Relaxed surfaces of Hf2C3Ta2B2 (P-6m2)

Miller indices refer to the conventional cell with roughly a = 3.2 Å, c = 22.5 Å. A slab's termination, or an adsorbate's site, needn't be the most stable one. Unless it was free, the lattice is the bulk crystal's, which may come from another functional.

A (0001) slab with B2 beyond the crystal's formula (B6C6Hf4Ta4), relaxed in r2SCAN:
20
Lattice="3.1766 0 0 -1.5883 2.751 0 0 0 37.589" pbc="T T F"
B 1.588 0.917 7.515
B 0 1.834 7.562
Ta 0 0 9.13
C 1.588 0.917 10.412
Hf 0 1.834 11.736
C 0 0 13.145
Ta 1.588 0.917 14.441
C 0 1.834 15.662
Hf 0 0 17.039
B 1.588 0.917 18.794
B 0 1.834 18.794
Hf 0 0 20.55
C 0 1.834 21.926
Ta 1.588 0.917 23.148
C 0 0 24.444
Hf 0 1.834 25.853
C 1.588 0.917 27.177
Ta 0 0 28.459
B 0 1.834 30.027
B 1.588 0.917 30.074

A (0001) slab with B4Ta2 beyond the crystal's formula (B12C12Hf8Ta10), relaxed in r2SCAN:
42
Lattice="3.1766 0 0 0 5.502 0 0 0 40.8353" pbc="T T F"
Ta 0 5.493 7.715
B 1.588 0.977 9.025
B 0 3.654 9.009
B 0 1.85 9.065
B 1.588 4.535 9.087
Ta 1.588 2.753 10.745
Ta 0 5.496 10.762
C 1.588 0.908 12.034
C 0 3.668 12.027
Hf 0 1.835 13.361
Hf 1.588 4.58 13.372
C 0 0 14.764
C 1.588 2.751 14.764
Ta 1.588 0.92 16.07
Ta 0 3.67 16.073
C 0 1.835 17.287
C 1.588 4.587 17.287
Hf 0 0.002 18.661
Hf 1.588 2.752 18.661
B 1.588 0.918 20.418
B 0 1.836 20.418
B 0 3.67 20.418
B 1.588 4.586 20.418
Hf 0 0.002 22.175
Hf 1.588 2.752 22.174
C 0 1.835 23.548
C 1.588 4.587 23.548
Ta 1.588 0.92 24.765
Ta 0 3.67 24.762
C 0 0 26.072
C 1.588 2.751 26.071
Hf 0 1.835 27.474
Hf 1.588 4.58 27.463
C 1.588 0.908 28.801
C 0 3.668 28.808
Ta 1.588 2.753 30.09
Ta 0 5.496 30.074
B 1.588 4.535 31.749
B 1.588 0.977 31.81
B 0 1.85 31.771
B 0 3.654 31.826
Ta 0 5.493 33.12

A (0001) slab with CHf2 beyond the crystal's formula (B6C10Hf8Ta6), relaxed in r2SCAN:
30
Lattice="3.1766 0 0 -1.5883 2.751 0 0 0 51.643" pbc="T T F"
Hf 0 1.834 7.61
C 0 0 8.834
Ta 1.588 0.917 10.162
C 0 1.834 11.408
Hf 0 0 12.738
B 1.588 0.917 14.515
B 0 1.834 14.523
Hf 0 0 16.289
C 0 1.834 17.649
Ta 1.588 0.917 18.859
C 0 0 20.183
Hf 0 1.834 21.552
C 1.588 0.917 22.895
Ta 0 0 24.197
B 1.588 0.917 25.821
B 0 1.834 25.821
Ta 0 0 27.446
C 1.588 0.917 28.748
Hf 0 1.834 30.091
C 0 0 31.46
Ta 1.588 0.917 32.784
C 0 1.834 33.994
Hf 0 0 35.354
B 1.588 0.917 37.128
B 0 1.834 37.12
Hf 0 0 38.905
C 0 1.834 40.235
Ta 1.588 0.917 41.481
C 0 0 42.809
Hf 0 1.834 44.033

A (0001) slab with C3Hf2Ta2 beyond the crystal's formula (B6C12Hf8Ta8), relaxed in r2SCAN:
34
Lattice="3.1766 0 0 -1.5883 2.751 0 0 0 56.6511" pbc="T T F"
Hf 0 0 7.554
C 0 1.834 8.805
Ta 1.588 0.917 10.076
C 0 0 11.391
Hf 0 1.834 12.726
C 1.588 0.917 14.105
Ta 0 0 15.407
B 1.588 0.917 17.036
B 0 1.834 17.019
Ta 0 0 18.657
C 1.588 0.917 19.956
Hf 0 1.834 21.293
C 0 0 22.67
Ta 1.588 0.917 23.992
C 0 1.834 25.199
Hf 0 0 26.563
B 1.588 0.917 28.326
B 0 1.834 28.326
Hf 0 0 30.088
C 0 1.834 31.452
Ta 1.588 0.917 32.659
C 0 0 33.981
Hf 0 1.834 35.358
C 1.588 0.917 36.695
Ta 0 0 37.994
B 1.588 0.917 39.615
B 0 1.834 39.632
Ta 0 0 41.244
C 1.588 0.917 42.546
Hf 0 1.834 43.925
C 0 0 45.26
Ta 1.588 0.917 46.575
C 0 1.834 47.846
Hf 0 0 49.097

A (0001) slab with B2Hf2 beyond the crystal's formula (B6C6Hf6Ta4), relaxed in r2SCAN:
22
Lattice="3.1766 0 0 -1.5883 2.751 0 0 0 41.1159" pbc="T T F"
Hf 0 0 7.584
B 0 1.834 9.216
B 1.588 0.917 9.258
Hf 0 0 11.023
C 0 1.834 12.381
Ta 1.588 0.917 13.588
C 0 0 14.918
Hf 0 1.834 16.279
C 1.588 0.917 17.631
Ta 0 0 18.931
B 1.588 0.917 20.558
B 0 1.834 20.558
Ta 0 0 22.185
C 1.588 0.917 23.485
Hf 0 1.834 24.837
C 0 0 26.198
Ta 1.588 0.917 27.528
C 0 1.834 28.735
Hf 0 0 30.093
B 1.588 0.917 31.858
B 0 1.834 31.9
Hf 0 0 33.532
